Relaxed surfaces of SrZrO3 (Cmcm)

Miller indices refer to the conventional cell with roughly a = 8.2 Å, b = 8.3 Å, c = 8.3 Å. A slab's termination, or an adsorbate's site, needn't be the most stable one. Unless it was free, the lattice is the bulk crystal's, which may come from another functional.

A (101) slab (72 O, 24 Sr and 24 Zr atoms), relaxed in r2SCAN+rVV10 with the first 40 atoms held:
120
Lattice="8.2539 0 0 0 11.5741 0 0 0 32.2295" pbc="T T F"
O 5.88 0.268 13.487
O 2.1 2.619 13.498
O 6.501 6.055 13.487
O 2.027 8.406 13.498
O 4.127 4.586 14.432
O 0 10.373 14.432
Sr 4.032 1.458 14.668
Sr 8.2 1.458 14.668
Zr 2.063 4.352 14.668
Zr 6.19 4.352 14.668
Sr 0.095 7.245 14.668
Sr 4.181 7.245 14.668
Zr 2.063 10.139 14.668
Zr 6.19 10.139 14.668
O 0 4.118 14.904
O 4.127 9.905 14.904
O 2.1 0.298 15.838
O 5.88 2.649 15.849
O 2.027 6.085 15.838
O 6.501 8.436 15.849
O 2.374 3.184 16.38
O 6.154 5.535 16.392
O 1.753 8.971 16.38
O 6.227 11.323 16.392
O 0 1.716 17.325
O 4.127 7.503 17.325
Zr 2.063 1.481 17.561
Zr 6.19 1.481 17.561
Sr 0.054 4.375 17.561
Sr 4.222 4.375 17.561
Zr 2.063 7.269 17.561
Zr 6.19 7.269 17.561
Sr 4.073 10.162 17.561
Sr 8.159 10.162 17.561
O 4.127 1.247 17.798
O 0 7.034 17.798
O 6.154 3.214 18.731
O 2.374 5.566 18.743
O 6.227 9.002 18.731
O 1.753 11.353 18.743
O 6.237 0.379 7.933
O 2.052 2.492 7.934
O 6.144 6.166 7.933
O 2.075 8.279 7.934
Sr 0.017 1.424 8.791
Sr 4.133 1.437 8.848
Sr 4.11 7.211 8.791
Sr 8.248 7.224 8.848
O 0.027 4.498 8.878
O 4.1 10.285 8.878
Zr 2.049 4.113 8.984
O 4.15 4.181 8.971
Zr 6.192 4.541 8.973
Zr 2.078 9.9 8.984
O 8.23 9.968 8.971
Zr 6.189 10.328 8.973
O 1.928 0.301 9.991
O 6.411 2.575 9.995
O 2.199 6.088 9.991
O 5.97 8.362 9.995
O 1.895 3.236 10.74
O 6.133 5.42 10.736
O 2.232 9.023 10.74
O 6.247 11.207 10.736
O 4.123 1.585 11.509
O 0.004 7.372 11.509
Zr 2.055 1.388 11.752
Zr 6.186 1.482 11.752
Sr 4.058 4.33 11.814
Sr 8.159 4.336 11.803
Zr 2.072 7.175 11.752
Zr 6.195 7.269 11.752
Sr 0.069 10.117 11.814
Sr 4.221 10.123 11.803
O 8.248 1.284 12.015
O 4.133 7.071 12.015
O 6.193 3.172 12.939
O 1.775 5.517 12.949
O 6.188 8.959 12.939
O 2.352 11.304 12.949
O 6.479 0.316 19.281
O 2.061 2.661 19.291
O 5.902 6.103 19.281
O 2.066 8.448 19.291
O 0.006 4.55 20.214
O 4.121 10.337 20.214
Sr 0.095 1.497 20.426
Sr 4.196 1.503 20.415
Sr 4.032 7.284 20.426
Sr 8.185 7.29 20.415
Zr 2.068 4.351 20.477
Zr 6.199 4.445 20.478
Zr 2.059 10.138 20.477
Zr 6.182 10.232 20.478
O 4.131 4.248 20.721
O 8.249 10.035 20.721
O 2.12 0.413 21.494
O 6.359 2.597 21.489
O 2.006 6.2 21.494
O 6.022 8.384 21.489
O 1.843 3.259 22.235
O 6.326 5.533 22.239
O 2.284 9.046 22.235
O 6.054 11.32 22.239
Zr 6.205 1.72 23.246
Zr 6.176 7.507 23.246
Zr 2.062 1.292 23.256
O 4.103 1.652 23.259
Zr 2.065 7.079 23.256
O 0.023 7.439 23.259
O 8.227 1.335 23.352
Sr 4.121 4.396 23.381
Sr 8.236 4.409 23.439
O 4.154 7.122 23.352
Sr 0.006 10.183 23.381
Sr 4.144 10.197 23.439
O 6.202 3.342 24.295
O 2.017 5.454 24.297
O 6.179 9.129 24.295
O 2.11 11.241 24.297
